Relaxed structures: Zn2SnO4

In Zn2SnO4, every Sn atom was replaced by Ge or Hf. Each began in the structure of Zn2SnO4, and the atoms and the lattice relaxed within its symmetry.

Zn2SnO4 (Cmmm), relaxed in HSE06 (our DFT code):
{"group": "Cmmm", "cell": {"a": 5.722, "b": 8.92, "c": 3.219}, "sites": [["O", "4g", 0.2454, 0.5, 0], ["O", "4j", 0, 0.277, 0.5], ["Sn", "2c", 0, 0.5, 0.5], ["Zn", "4i", 0, 0.1628, 0]]}

Zn2SnO4 (Cmmm), relaxed in r2SCAN (our DFT code):
{"group": "Cmmm", "cell": {"a": 5.7, "b": 8.912, "c": 3.222}, "sites": [["O", "4g", 0.2467, 0.5, 0], ["O", "4j", 0, 0.2759, 0.5], ["Sn", "2c", 0, 0.5, 0.5], ["Zn", "4i", 0, 0.163, 0]]}

Zn2SnO4 (Cmmm), relaxed in LDA (GPAW):
{"group": "Cmmm", "cell": {"a": 5.606, "b": 8.771, "c": 3.192}, "sites": [["O", "4g", 0.2483, 0.5, 0], ["O", "4j", 0, 0.2741, 0.5], ["Sn", "2c", 0, 0.5, 0.5], ["Zn", "4i", 0, 0.1635, 0]]}

Zn2SnO4 (Cmmm), relaxed in OFR2 (VASP):
{"group": "Cmmm", "cell": {"a": 5.685, "b": 8.926, "c": 3.235}, "sites": [["O", "4g", 0.2478, 0.5, 0], ["O", "4j", 0, 0.2754, 0.5], ["Sn", "2c", 0, 0.5, 0.5], ["Zn", "4i", 0, 0.1635, 0]]}

Zn2SnO4 (Cmmm), relaxed in MS2 (VASP):
{"group": "Cmmm", "cell": {"a": 5.689, "b": 8.936, "c": 3.23}, "sites": [["O", "4g", 0.2463, 0.5, 0], ["O", "4j", 0, 0.2752, 0.5], ["Sn", "2c", 0, 0.5, 0.5], ["Zn", "4i", 0, 0.1642, 0]]}

Zn2SnO4 (Cmmm), relaxed in PBE0 (our DFT code):
{"group": "Cmmm", "cell": {"a": 5.718, "b": 8.919, "c": 3.218}, "sites": [["O", "4g", 0.2454, 0.5, 0], ["O", "4j", 0, 0.277, 0.5], ["Sn", "2c", 0, 0.5, 0.5], ["Zn", "4i", 0, 0.1628, 0]]}

Zn2GeO4 (Cmmm), relaxed in OFR2 (VASP):
{"group": "Cmmm", "cell": {"a": 5.437, "b": 8.803, "c": 3.054}, "sites": [["Ge", "2c", 0, 0.5, 0.5], ["O", "4g", 0.2406, 0.5, 0], ["O", "4j", 0, 0.2944, 0.5], ["Zn", "4i", 0, 0.1659, 0]]}

Zn2GeO4 (Cmmm), relaxed in MS2 (VASP):
{"group": "Cmmm", "cell": {"a": 5.433, "b": 8.772, "c": 3.05}, "sites": [["Ge", "2c", 0, 0.5, 0.5], ["O", "4g", 0.2402, 0.5, 0], ["O", "4j", 0, 0.296, 0.5], ["Zn", "4i", 0, 0.1674, 0]]}

Zn2GeO4 (Cmmm), relaxed in PBE0 (our DFT code):
{"group": "Cmmm", "cell": {"a": 5.465, "b": 8.77, "c": 3.041}, "sites": [["Ge", "2c", 0, 0.5, 0.5], ["O", "4g", 0.2382, 0.5, 0], ["O", "4j", 0, 0.2952, 0.5], ["Zn", "4i", 0, 0.1653, 0]]}

Zn2HfO4 (Cmmm), relaxed in PBEsol (our DFT code):
{"group": "Cmmm", "cell": {"a": 5.701, "b": 8.987, "c": 3.219}, "sites": [["Hf", "2c", 0, 0.5, 0.5], ["O", "4g", 0.2447, 0.5, 0], ["O", "4j", 0, 0.2738, 0.5], ["Zn", "4i", 0, 0.1612, 0]]}

Zn2HfO4 (Cmmm), relaxed in LDA (GPAW):
{"group": "Cmmm", "cell": {"a": 5.625, "b": 8.859, "c": 3.186}, "sites": [["Hf", "2c", 0, 0.5, 0.5], ["O", "4g", 0.2459, 0.5, 0], ["O", "4j", 0, 0.2719, 0.5], ["Zn", "4i", 0, 0.1611, 0]]}

Zn2HfO4 (Cmmm), relaxed in OFR2 (VASP):
{"group": "Cmmm", "cell": {"a": 5.676, "b": 9.002, "c": 3.213}, "sites": [["Hf", "2c", 0, 0.5, 0.5], ["O", "4g", 0.2443, 0.5, 0], ["O", "4j", 0, 0.2753, 0.5], ["Zn", "4i", 0, 0.1616, 0]]}

Zn2HfO4 (Cmmm), relaxed in MS2 (VASP):
{"group": "Cmmm", "cell": {"a": 5.692, "b": 8.992, "c": 3.221}, "sites": [["Hf", "2c", 0, 0.5, 0.5], ["O", "4g", 0.2433, 0.5, 0], ["O", "4j", 0, 0.2749, 0.5], ["Zn", "4i", 0, 0.1627, 0]]}

Zn2HfO4 (Cmmm), relaxed in PBE0 (our DFT code):
{"group": "Cmmm", "cell": {"a": 5.753, "b": 8.996, "c": 3.231}, "sites": [["Hf", "2c", 0, 0.5, 0.5], ["O", "4g", 0.2434, 0.5, 0], ["O", "4j", 0, 0.2738, 0.5], ["Zn", "4i", 0, 0.1608, 0]]}

Zn2GeO4 (Cmmm), held on the lattice of Zn2SnO4, relaxed in HSE06 (our DFT code):
{"group": "Cmmm", "cell": {"a": 5.722, "b": 8.921, "c": 3.219}, "sites": [["Ge", "2c", 0, 0.5, 0.5], ["O", "4g", 0.2361, 0.5, 0], ["O", "4j", 0, 0.2954, 0.5], ["Zn", "4i", 0, 0.1677, 0]]}

Zn2GeO4 (Cmmm), held on the lattice of Zn2SnO4, relaxed in r2SCAN (our DFT code):
{"group": "Cmmm", "cell": {"a": 5.701, "b": 8.912, "c": 3.222}, "sites": [["Ge", "2c", 0, 0.5, 0.5], ["O", "4g", 0.2375, 0.5, 0], ["O", "4j", 0, 0.2944, 0.5], ["Zn", "4i", 0, 0.1677, 0]]}

Zn2GeO4 (Cmmm), held on the lattice of Zn2SnO4, relaxed in OFR2 (VASP):
{"group": "Cmmm", "cell": {"a": 5.685, "b": 8.926, "c": 3.235}, "sites": [["Ge", "2c", 0, 0.5, 0.5], ["O", "4g", 0.2384, 0.5, 0], ["O", "4j", 0, 0.2934, 0.5], ["Zn", "4i", 0, 0.1678, 0]]}

Zn2GeO4 (Cmmm), held on the lattice of Zn2SnO4, relaxed in MS2 (VASP):
{"group": "Cmmm", "cell": {"a": 5.689, "b": 8.936, "c": 3.23}, "sites": [["Ge", "2c", 0, 0.5, 0.5], ["O", "4g", 0.2386, 0.5, 0], ["O", "4j", 0, 0.296, 0.5], ["Zn", "4i", 0, 0.1688, 0]]}

Zn2GeO4 (Cmmm), held on the lattice of Zn2SnO4, relaxed in PBE0 (our DFT code):
{"group": "Cmmm", "cell": {"a": 5.718, "b": 8.918, "c": 3.218}, "sites": [["Ge", "2c", 0, 0.5, 0.5], ["O", "4g", 0.2362, 0.5, 0], ["O", "4j", 0, 0.2953, 0.5], ["Zn", "4i", 0, 0.1677, 0]]}
